Relaxed point defects in IrGe4 (P3121)

Each is one defect in a periodic cell, named by the atoms that it adds and removes. Nearby atoms may have rearranged, and its site needn't be the most stable one. Unless it was free, the lattice is the bulk crystal's, which may come from another functional.

Sb in place of one Ir atom (Ge48Ir11Sb), relaxed in r2SCAN:
60
Lattice="-6.2332 0 7.8051 -6.2332 0 -7.8051 0 -10.7962 15.6102" pbc="T T T"
Ge -6.815 -0.492 -3.802
Ge -3.937 -1.238 -2.707
Ge -6.399 -2.631 -2.21
Ge -8.563 -0.035 -1.367
Ir -7.199 -1.707 0.004
Ge -7.025 -4.232 0.372
Ge -5.029 -2.059 1.309
Ge -2.231 -1.495 2.237
Ge -8.085 -1.579 2.296
Ir -7.384 -5.396 2.603
Ge -5.291 -3.979 2.977
Ge -1.942 -3.377 3.905
Ge -6.424 -0.457 3.939
Ge -8.151 -3.413 3.993
Ge -7.025 -6.559 4.834
Ge -3.872 -1.189 4.803
Ir -10.342 -3.715 5.219
Ir -4.102 -3.682 5.197
Ge -6.367 -2.596 5.597
Ge -8.848 -5.413 6.511
Ge -5.485 -5.381 6.492
Ge -2.615 -5.379 6.501
Ge -5.714 -0.012 6.513
Ge -6.4 -8.16 7.416
Ge -3.209 -2.808 7.398
Ge -9.489 -2.815 7.451
Ir -10.335 -7.109 7.815
Ir -4.11 -7.078 7.793
Ir -7.222 -1.721 7.818
Ge -7.026 -4.262 8.168
Ge -6.815 -10.3 9.009
Ge -1.918 -7.378 9.018
Ge -5.113 -2.273 8.986
Ge -8.175 -7.415 9.107
Ge -9.611 -4.964 9.118
Ge -3.374 -4.949 9.112
Ge -11.525 -6.813 10.034
Ge -5.296 -6.782 9.999
Sb -4.164 -10.794 10.408
Ir -7.372 -5.396 10.408
Ge -8.464 -9.296 10.775
Ge -5.296 -4.009 10.818
Ge -11.263 -8.733 11.702
Ge -9.611 -5.827 11.699
Ge -3.374 -5.843 11.704
Ge -5.112 -8.519 11.83
Ge -7.025 -6.529 12.648
Ir -7.222 -9.07 12.999
Ir -0.967 -9.085 13.007
Ge -9.489 -7.976 13.365
Ge -3.21 -7.983 13.418
Ge -5.713 -10.779 14.305
Ge -5.485 -5.411 14.325
Ge -2.331 -10.757 14.378
Ge -6.367 -8.196 15.22
Ge -10.169 -9.554 15.719
Ge -3.872 -9.603 16.014
Ge -6.424 -10.335 16.878
Ir -4.261 -10.794 18.214
Ge -8.086 -9.213 18.52

Sb in place of one Ge atom (Ge47Ir12Sb), relaxed in r2SCAN:
60
Lattice="-6.2332 0 7.8051 -6.2332 0 -7.8051 0 -10.7962 15.6102" pbc="T T T"
Ge -6.496 -0.398 -3.914
Ge -4.018 -1.265 -3.082
Ge -6.382 -2.614 -2.199
Ir -7.218 -1.712 0.009
Ge -7.028 -4.214 0.395
Ge -5.035 -2.065 1.312
Ge -8.406 -1.423 2.225
Ge -2.169 -1.422 2.225
Ir -7.366 -5.392 2.609
Ge -5.287 -3.977 2.992
Ge -8.14 -3.33 3.915
Ge -1.914 -3.334 3.899
Ge -6.444 -0.407 3.907
Ge -7.016 -6.561 4.821
Ge -3.893 -1.19 4.812
Ir -10.336 -3.703 5.205
Ir -4.091 -3.687 5.204
Ge -6.347 -2.603 5.598
Ge -8.862 -5.396 6.506
Ge -5.489 -5.396 6.506
Ge -2.63 -5.396 6.506
Ge -6.347 -8.189 7.414
Ge -3.242 -2.806 7.42
Ge -9.485 -2.866 7.453
Ir -10.336 -7.089 7.806
Ir -4.091 -7.105 7.807
Ir -7.192 -1.734 7.823
Ge -7.016 -4.23 8.191
Ge -6.444 -10.385 9.104
Ge -8.139 -7.461 9.097
Ge -1.914 -7.457 9.113
Ge -9.582 -4.991 9.121
Ge -3.343 -4.985 9.103
Ge -5.02 -2.079 9.111
Ge -11.525 -6.796 10.027
Ge -5.287 -6.814 10.02
Ir -4.247 -10.794 10.399
Ir -7.367 -5.399 10.403
Ge -8.405 -9.369 10.787
Ge -5.292 -3.995 10.79
Ge -11.253 -8.713 11.705
Ge -5.035 -8.726 11.7
Ge -9.576 -5.806 11.714
Ge -3.348 -5.801 11.696
Ge -7.028 -6.578 12.617
Ir -7.218 -9.079 13.003
Ir -0.959 -9.057 12.993
Ge -9.475 -7.985 13.397
Ge -3.252 -7.925 13.364
Ge -8.62 -10.794 14.311
Ge -5.793 -10.794 14.311
Sb -2.464 -10.794 14.311
Ge -5.513 -5.396 14.311
Ge -6.382 -8.177 15.211
Ge -10.126 -9.601 16.004
Ge -4.017 -9.527 16.093
Ge -6.496 -10.393 16.926
Ir -4.247 -10.793 18.222
Ge -8.402 -9.369 18.591
Ge -5.693 -10.794 22.115

One interstitial H atom (Ge36HIr9), relaxed in r2SCAN with the lattice free:
46
Lattice="-0.0171 0.0042 7.8164 9.3801 5.3846 -0.0173 -0.022 10.8072 0.0058" pbc="T T T"
Ge 5.433 6.548 0.349
Ge 8.567 11.963 0.356
Ge 2.03 1.291 0.523
Ge 4.3 3.313 1.265
Ge 9.023 5.735 1.32
Ge 2.868 5.808 1.285
Ge 1.162 8.727 1.284
Ge 7.416 8.709 1.279
Ge 5.989 11.181 1.252
Ge 0.923 4.007 2.219
Ge 4.024 9.385 2.168
Ge 7.105 14.735 2.176
Ir 5.08 5.38 2.574
Ir 1.93 10.793 2.612
Ir 8.209 10.781 2.562
Ge 0.911 6.811 2.972
Ge 7.15 6.8 2.968
Ge 4.028 12.197 2.961
Ge 1.176 2.069 3.913
Ge 2.871 4.973 3.893
Ge 4.282 7.458 3.87
Ge 6.004 10.37 3.851
Ge 7.424 12.846 3.874
Ge 9.089 15.776 3.905
Ge 5.43 4.2 4.787
Ge 2.244 9.585 4.79
Ge 8.548 9.6 4.783
Ir 2.097 7.1 5.189
Ir 8.363 7.085 5.18
Ir 5.232 12.501 5.165
Ge 2.984 2.797 5.585
Ge 6.092 8.165 5.554
Ge 9.197 13.581 5.571
Ge 3.998 10.615 6.244
Ge 0.696 5.402 6.495
Ge 3.564 5.393 6.493
Ge 6.955 5.377 6.482
Ge 0.442 10.815 6.528
Ge 6.747 10.792 6.485
Ge 2.946 7.969 7.424
Ge 9.149 8.036 7.369
Ge 6.063 13.371 7.4
H 3.263 11.421 7.496
Ir 2.089 3.692 7.805
Ir 5.232 9.054 7.768
Ir 8.335 14.471 7.782

One interstitial O atom (Ge72Ir18O), relaxed in r2SCAN with the lattice free:
91
Lattice="-9.3311 -5.4138 -0.0058 9.3344 -5.4198 -0.0225 -0.014 0.0409 15.6624" pbc="T T T"
Ir 2.141 -7.146 -0.018
Ir -0.979 -1.728 -0.003
Ge -7.011 -4.241 0.352
Ge -0.79 -4.24 0.376
Ge 5.441 -4.237 0.384
Ge -0.222 -10.415 1.224
Ge -1.898 -7.496 1.291
Ge 4.317 -7.505 1.29
Ge -3.326 -5.025 1.285
Ge 2.892 -5.03 1.295
Ge 1.206 -2.096 1.277
Ge -5.264 -6.83 2.198
Ge 0.947 -6.848 2.195
Ge -2.186 -1.432 2.2
Ir -7.357 -5.431 2.554
Ir -1.12 -5.426 2.599
Ir 5.099 -5.423 2.597
Ge -2.16 -9.407 2.985
Ge -5.296 -4.001 2.998
Ge 0.957 -4.022 2.965
Ge -0.26 -0.399 3.808
Ge 1.235 -8.762 3.881
Ge -3.31 -5.826 3.897
Ge 2.9 -5.844 3.908
Ge -1.933 -3.348 3.89
Ge 4.329 -3.35 3.895
Ge -7.035 -6.703 4.675
Ge -0.767 -6.602 4.819
Ge 5.438 -6.614 4.816
Ir -0.927 -9.126 5.213
Ir -4.112 -3.708 5.225
Ir 2.135 -3.727 5.191
Ge -3.211 -8.018 5.583
Ge 2.992 -7.997 5.628
Ge -0.141 -2.683 5.597
Ge -5.447 -5.595 6.248
Ge -8.842 -5.552 6.333
Ge -2.575 -5.391 6.521
Ge 0.728 -5.402 6.521
Ge 3.602 -5.392 6.515
Ge 6.94 -5.396 6.505
O -7.094 -5.012 7.105
Ge -0.168 -8.209 7.444
Ge -3.23 -2.807 7.442
Ge 2.976 -2.827 7.444
Ir -4.11 -7.089 7.789
Ir 2.133 -7.051 7.847
Ir -0.942 -1.668 7.817
Ge -0.779 -4.196 8.218
Ge 5.434 -4.19 8.203
Ge 2.088 -9.349 8.559
Ge -0.299 -10.382 9.107
Ge -1.925 -7.438 9.11
Ge 4.346 -7.441 9.131
Ge -3.351 -4.976 9.108
Ge 2.887 -4.947 9.141
Ge 1.216 -2.023 9.158
Ge -5.312 -6.781 10.018
Ge 0.949 -6.741 10.089
Ge -2.177 -1.404 10.057
Ir -1.14 -5.376 10.431
Ir 5.102 -5.37 10.425
Ir -7.37 -5.364 10.517
Ge -2.145 -9.367 10.785
Ge 0.932 -3.94 10.835
Ge -5.26 -3.97 10.851
Ge -3.347 -5.778 11.731
Ge 2.896 -5.77 11.742
Ge -1.905 -3.31 11.746
Ge 4.305 -3.292 11.724
Ge 1.191 -8.698 11.78
Ge -0.255 -0.364 11.753
Ge 5.431 -6.565 12.647
Ge -7.026 -6.579 12.687
Ge -0.812 -6.565 12.657
Ir -0.991 -9.075 13.038
Ir 2.131 -3.671 13.048
Ir -4.088 -3.659 13.057
Ge -3.25 -7.991 13.422
Ge 2.996 -7.975 13.435
Ge -0.126 -2.578 13.453
Ge -8.865 -5.391 14.336
Ge -5.49 -5.386 14.35
Ge -2.64 -5.385 14.346
Ge 0.727 -5.386 14.346
Ge 6.939 -5.379 14.345
Ge 3.587 -5.384 14.351
Ge -0.146 -8.196 15.263
Ge -3.249 -2.776 15.272
Ge 2.987 -2.793 15.265
Ir -4.092 -7.106 15.644

One interstitial C atom (CGe72Ir18), relaxed in r2SCAN with the lattice free:
91
Lattice="9.3838 5.3968 0.0246 -0.0049 10.8021 0.0181 0.0261 0.0264 15.6314" pbc="T T T"
Ge 5.424 6.534 0.406
Ge 2.376 11.954 0.422
Ge 8.611 11.957 0.397
Ge 4.357 3.314 1.289
Ge 2.854 5.734 1.31
Ge 9.152 5.746 1.308
Ge 1.214 8.721 1.333
Ge 7.383 8.668 1.346
Ge 6.083 11.178 1.255
Ge 0.575 3.815 1.873
Ge 4.095 9.483 2.244
Ge 7.192 14.748 2.245
Ir 5.125 5.388 2.633
Ir 1.979 10.817 2.623
Ir 8.242 10.806 2.621
Ge 0.969 6.771 2.97
Ge 7.19 6.764 3.032
Ge 3.753 12.624 3.241
Ge 0.925 2.132 3.615
Ge 2.954 5.08 3.861
Ge 4.38 7.537 3.877
Ge 5.965 10.487 3.868
Ge 7.481 12.865 3.951
Ge 9.164 15.74 3.958
C 2.497 3.193 4.103
Ge 2.353 9.63 4.823
Ge 8.554 9.638 4.85
Ge 5.54 4.25 4.872
Ir 2.185 7.081 5.213
Ir 8.412 7.113 5.222
Ir 5.329 12.517 5.283
Ge 6.158 8.229 5.602
Ge 9.289 13.584 5.63
Ge 3.274 2.906 5.864
Ge 0.764 5.383 6.529
Ge 7.045 5.406 6.544
Ge 0.505 10.812 6.513
Ge 3.883 10.793 6.549
Ge 6.756 10.775 6.53
Ge 3.673 5.454 6.561
Ge 3.02 8.027 7.429
Ge 9.305 8.009 7.431
Ge 6.195 13.367 7.509
Ir 5.295 9.075 7.838
Ir 2.183 3.694 7.888
Ir 8.439 14.487 7.854
Ge 5.486 6.564 8.209
Ge 2.346 11.977 8.25
Ge 8.629 11.978 8.244
Ge 9.205 5.805 9.129
Ge 1.23 8.722 9.136
Ge 7.505 8.728 9.131
Ge 6.072 11.183 9.141
Ge 4.386 3.326 9.173
Ge 2.936 5.809 9.159
Ge 4.086 9.369 10.046
Ge 0.97 3.988 10.07
Ge 7.242 14.797 10.073
Ir 5.157 5.398 10.446
Ir 2.018 10.793 10.452
Ir 8.279 10.799 10.458
Ge 0.965 6.818 10.836
Ge 7.226 6.818 10.825
Ge 4.1 12.195 10.849
Ge 1.228 2.06 11.73
Ge 2.927 5.001 11.734
Ge 4.364 7.473 11.743
Ge 6.051 10.408 11.731
Ge 7.486 12.873 11.756
Ge 9.177 15.786 11.757
Ge 5.495 4.202 12.649
Ge 2.371 9.611 12.662
Ge 8.602 9.616 12.673
Ir 2.163 7.116 13.044
Ir 8.415 7.101 13.043
Ir 5.295 12.506 13.062
Ge 3.033 2.801 13.399
Ge 6.149 8.178 13.431
Ge 9.277 13.598 13.445
Ge 0.765 5.399 14.314
Ge 3.62 5.396 14.329
Ge 7.005 5.381 14.349
Ge 0.498 10.761 14.322
Ge 3.897 10.785 14.347
Ge 6.765 10.776 14.327
Ge 9.288 7.912 15.242
Ge 3.024 7.985 15.278
Ge 6.137 13.395 15.281
Ir 2.165 3.681 15.602
Ir 5.295 9.066 15.637
Ir 8.417 14.469 15.663

One interstitial N atom (Ge72Ir18N), relaxed in r2SCAN with the lattice free:
91
Lattice="-9.3397 -5.4102 0.0153 9.3487 -5.4257 -0.0214 -0.0309 0.0091 15.6367" pbc="T T T"
Ir 2.17 -7.113 0
Ir -0.956 -1.701 0.007
Ge -6.997 -4.197 0.375
Ge -0.761 -4.21 0.387
Ge 5.482 -4.208 0.37
Ge -0.189 -10.407 1.279
Ge -1.865 -7.471 1.3
Ge 4.359 -7.461 1.284
Ge -3.28 -4.961 1.281
Ge 2.926 -4.978 1.28
Ge 1.226 -2.059 1.274
Ge -5.184 -6.761 2.202
Ge 0.977 -6.84 2.22
Ge -2.132 -1.392 2.245
Ir -7.328 -5.396 2.571
Ir -1.09 -5.394 2.607
Ir 5.147 -5.39 2.58
Ge -2.094 -9.41 2.98
Ge 0.968 -3.976 2.962
Ge -5.267 -3.943 2.997
Ge 1.222 -8.743 3.881
Ge -3.282 -5.81 3.898
Ge 2.902 -5.786 3.85
Ge 4.408 -3.379 3.924
Ge -1.916 -3.324 3.93
Ge -0.143 -0.42 3.898
Ge -6.717 -6.846 4.473
Ge -0.746 -6.582 4.822
Ge 5.351 -6.638 4.811
Ir -0.955 -9.105 5.22
Ir -4.114 -3.719 5.226
Ir 2.138 -3.718 5.195
Ge -3.189 -8.001 5.615
Ge -0.087 -2.562 5.569
Ge 2.834 -8.452 5.818
Ge -5.435 -5.674 6.216
Ge 3.567 -5.5 6.456
Ge -8.982 -5.404 6.467
Ge -2.583 -5.381 6.528
Ge 0.741 -5.398 6.525
Ge 6.882 -5.416 6.453
N -7.141 -4.857 6.764
Ge 2.976 -2.859 7.43
Ge -3.252 -2.794 7.426
Ge -0.192 -8.166 7.458
Ir -4.118 -7.104 7.803
Ir 2.12 -7.094 7.85
Ir -0.957 -1.66 7.813
Ge -0.781 -4.193 8.201
Ge 5.4 -4.217 8.172
Ge 2.087 -9.445 8.466
Ge 4.335 -7.465 9.126
Ge -1.951 -7.443 9.131
Ge -3.362 -4.971 9.104
Ge 2.896 -4.981 9.116
Ge 1.21 -2.049 9.137
Ge -0.306 -10.39 9.151
Ge -5.309 -6.793 10.026
Ge -2.196 -1.414 10.038
Ge 0.945 -6.757 10.081
Ir -1.147 -5.379 10.421
Ir 5.106 -5.387 10.411
Ir -7.376 -5.381 10.488
Ge -2.162 -9.371 10.797
Ge -5.28 -3.967 10.845
Ge 0.927 -3.957 10.823
Ge -3.361 -5.781 11.718
Ge 2.894 -5.778 11.722
Ge -1.912 -3.313 11.732
Ge 4.303 -3.304 11.705
Ge 1.192 -8.713 11.759
Ge -0.249 -0.376 11.752
Ge -0.815 -6.565 12.646
Ge 5.449 -6.578 12.625
Ge -7.03 -6.575 12.679
Ir -0.985 -9.077 13.03
Ir -4.093 -3.661 13.047
Ir 2.127 -3.67 13.031
Ge -3.247 -7.99 13.413
Ge 3.001 -7.98 13.42
Ge -0.132 -2.579 13.431
Ge -8.88 -5.381 14.347
Ge -5.49 -5.383 14.341
Ge -2.631 -5.383 14.33
Ge 0.729 -5.39 14.332
Ge 3.584 -5.393 14.318
Ge 6.956 -5.389 14.319
Ge -0.122 -8.188 15.238
Ge 2.991 -2.795 15.244
Ge -3.247 -2.765 15.256
Ir -4.084 -7.104 15.633

One interstitial F atom (FGe72Ir18), relaxed in r2SCAN with the lattice free:
91
Lattice="9.3771 5.3856 -0.0158 -0.023 10.8108 0.0032 -0.0294 0.0046 15.6296" pbc="T T T"
Ge 8.582 11.996 0.349
Ge 5.455 6.598 0.366
Ge 2.314 12.01 0.368
Ge 4.344 3.345 1.264
Ge 2.907 5.817 1.287
Ge 9.161 5.799 1.286
Ge 1.199 8.75 1.277
Ge 7.462 8.739 1.258
Ge 6.025 11.218 1.261
Ge 0.961 4.006 2.198
Ge 4.067 9.405 2.191
Ge 7.181 14.799 2.182
Ir 5.123 5.408 2.578
Ir 1.983 10.821 2.58
Ir 8.257 10.807 2.555
Ge 7.205 6.825 2.948
Ge 4.067 12.239 2.949
Ge 0.958 6.831 2.962
Ge 6.068 10.398 3.837
Ge 1.23 2.088 3.892
Ge 2.913 4.99 3.897
Ge 4.324 7.474 3.875
Ge 7.472 12.884 3.864
Ge 9.128 15.814 3.883
Ge 5.482 4.209 4.773
Ge 2.247 9.606 4.766
Ge 8.594 9.63 4.774
Ir 5.283 12.525 5.14
Ir 2.134 7.125 5.185
Ir 8.412 7.107 5.172
Ge 6.145 8.165 5.545
Ge 3.03 2.821 5.601
Ge 9.231 13.615 5.571
Ge 4.105 10.565 6.136
Ge 0.723 5.446 6.498
Ge 3.583 5.419 6.502
Ge 6.99 5.397 6.472
Ge 6.811 10.821 6.492
Ge 0.485 10.857 6.54
Ge 9.147 8.112 7.344
Ge 2.986 8.003 7.425
Ge 6.089 13.382 7.402
Ir 5.289 9.049 7.747
F 3.479 11.54 7.663
Ir 2.099 3.747 7.828
Ir 8.36 14.5 7.779
Ge 5.445 6.56 8.159
Ge 8.578 12 8.187
Ge 1.891 1.398 8.445
Ge 4.292 3.342 9.095
Ge 2.869 5.863 9.107
Ge 7.42 8.733 9.112
Ge 1.175 8.775 9.109
Ge 6.004 11.193 9.069
Ge 8.969 5.731 9.169
Ge 4.021 9.439 9.975
Ge 7.077 14.749 9.994
Ge 0.921 4.062 10.061
Ir 5.075 5.413 10.393
Ir 8.2 10.815 10.397
Ir 1.909 10.836 10.469
Ge 7.134 6.835 10.809
Ge 0.908 6.857 10.798
Ge 4.019 12.217 10.797
Ge 2.871 5.027 11.71
Ge 4.285 7.512 11.686
Ge 5.978 10.418 11.695
Ge 7.415 12.879 11.706
Ge 9.087 15.806 11.744
Ge 1.163 2.111 11.754
Ge 5.422 4.239 12.619
Ge 8.535 9.636 12.621
Ge 2.283 9.644 12.652
Ir 2.102 7.14 13.011
Ir 8.349 7.126 13.008
Ir 5.219 12.539 13.001
Ge 2.983 2.83 13.398
Ge 6.081 8.226 13.384
Ge 9.207 13.615 13.389
Ge 0.705 5.425 14.314
Ge 3.567 5.427 14.309
Ge 6.953 5.413 14.314
Ge 0.419 10.842 14.339
Ge 3.821 10.827 14.316
Ge 6.679 10.823 14.296
Ge 2.967 8.017 15.225
Ge 9.228 8.017 15.21
Ge 6.084 13.423 15.214
Ir 2.119 3.708 15.612
Ir 5.231 9.106 15.603
Ir 8.349 14.504 15.603

One interstitial Co atom (CoGe72Ir18), relaxed in r2SCAN with the lattice free:
91
Lattice="-0.0015 -10.7976 0.0521 9.3836 -5.3975 0.0344 0.014 -0.0758 15.6404" pbc="T T T"
Ge 8.543 -9.571 0.409
Ge 5.465 -4.154 0.389
Ge 2.32 -9.55 0.458
Ge 4.341 -7.309 1.206
Ge 7.43 -12.873 1.337
Ge 2.891 -4.878 1.275
Ge 1.194 -2.047 1.304
Ge 9.157 -15.77 1.402
Ge 5.991 -10.325 1.371
Ge 0.77 -6.681 2.018
Ge 4.082 -12.204 2.287
Ge 7.212 -6.804 2.268
Co 2.471 -8.074 2.422
Ir 8.213 -10.769 2.637
Ir 5.144 -5.36 2.593
Ir 1.979 -10.823 2.688
Ge 0.981 -3.998 2.977
Ge 7.231 -14.776 3.055
Ge 4.154 -9.482 3.129
Ge 2.954 -5.96 3.812
Ge 9.133 -5.854 3.937
Ge 4.346 -3.345 3.923
Ge 6.081 -11.277 3.996
Ge 7.466 -8.734 3.961
Ge 1.27 -8.869 4.205
Ge 5.447 -6.622 4.844
Ge 2.328 -12.047 4.88
Ge 8.621 -12.019 4.859
Ir 2.158 -3.773 5.193
Ir 8.405 -14.516 5.3
Ir 5.322 -9.149 5.293
Ge 9.274 -8.048 5.641
Ge 6.143 -13.443 5.67
Ge 3.053 -8.232 5.819
Ge 0.751 -5.456 6.532
Ge 3.592 -5.515 6.46
Ge 6.991 -5.452 6.527
Ge 0.462 -10.864 6.579
Ge 3.879 -10.887 6.575
Ge 6.764 -10.852 6.592
Ge 3.018 -2.894 7.43
Ge 9.252 -13.636 7.522
Ge 6.149 -8.248 7.498
Ir 5.279 -12.563 7.88
Ir 2.151 -7.16 7.879
Ir 8.407 -7.161 7.86
Ge 5.46 -4.271 8.214
Ge 2.309 -9.679 8.258
Ge 8.597 -9.67 8.251
Ge 2.926 -5.039 9.11
Ge 1.222 -2.123 9.111
Ge 9.149 -15.84 9.212
Ge 7.458 -12.913 9.193
Ge 6.035 -10.439 9.181
Ge 4.341 -7.515 9.169
Ge 4.066 -12.259 10.082
Ge 7.209 -6.851 10.069
Ge 0.948 -6.844 10.077
Ir 5.126 -5.436 10.441
Ir 1.992 -10.838 10.475
Ir 8.25 -10.835 10.475
Ge 0.95 -4.026 10.82
Ge 7.195 -14.821 10.878
Ge 4.079 -9.434 10.853
Ge 2.909 -5.825 11.726
Ge 4.333 -3.354 11.731
Ge 6.031 -11.239 11.78
Ge 1.201 -8.763 11.76
Ge 7.465 -8.761 11.766
Ge 9.159 -5.845 11.752
Ge 2.335 -11.992 12.71
Ge 8.571 -12.011 12.692
Ge 5.462 -6.62 12.655
Ir 2.142 -3.698 13.033
Ir 8.39 -14.519 13.087
Ir 5.274 -9.119 13.063
Ge 3.005 -8.023 13.421
Ge 9.253 -8.018 13.445
Ge 6.119 -13.43 13.471
Ge 0.725 -5.4 14.306
Ge 3.61 -5.401 14.311
Ge 0.456 -10.834 14.376
Ge 3.878 -10.807 14.396
Ge 6.728 -10.833 14.386
Ge 6.993 -5.437 14.352
Ge 9.267 -13.645 15.27
Ge 6.143 -8.24 15.266
Ge 3.007 -2.827 15.263
Ir 2.13 -7.069 15.574
Ir 5.275 -12.523 15.694
Ir 8.397 -7.147 15.675
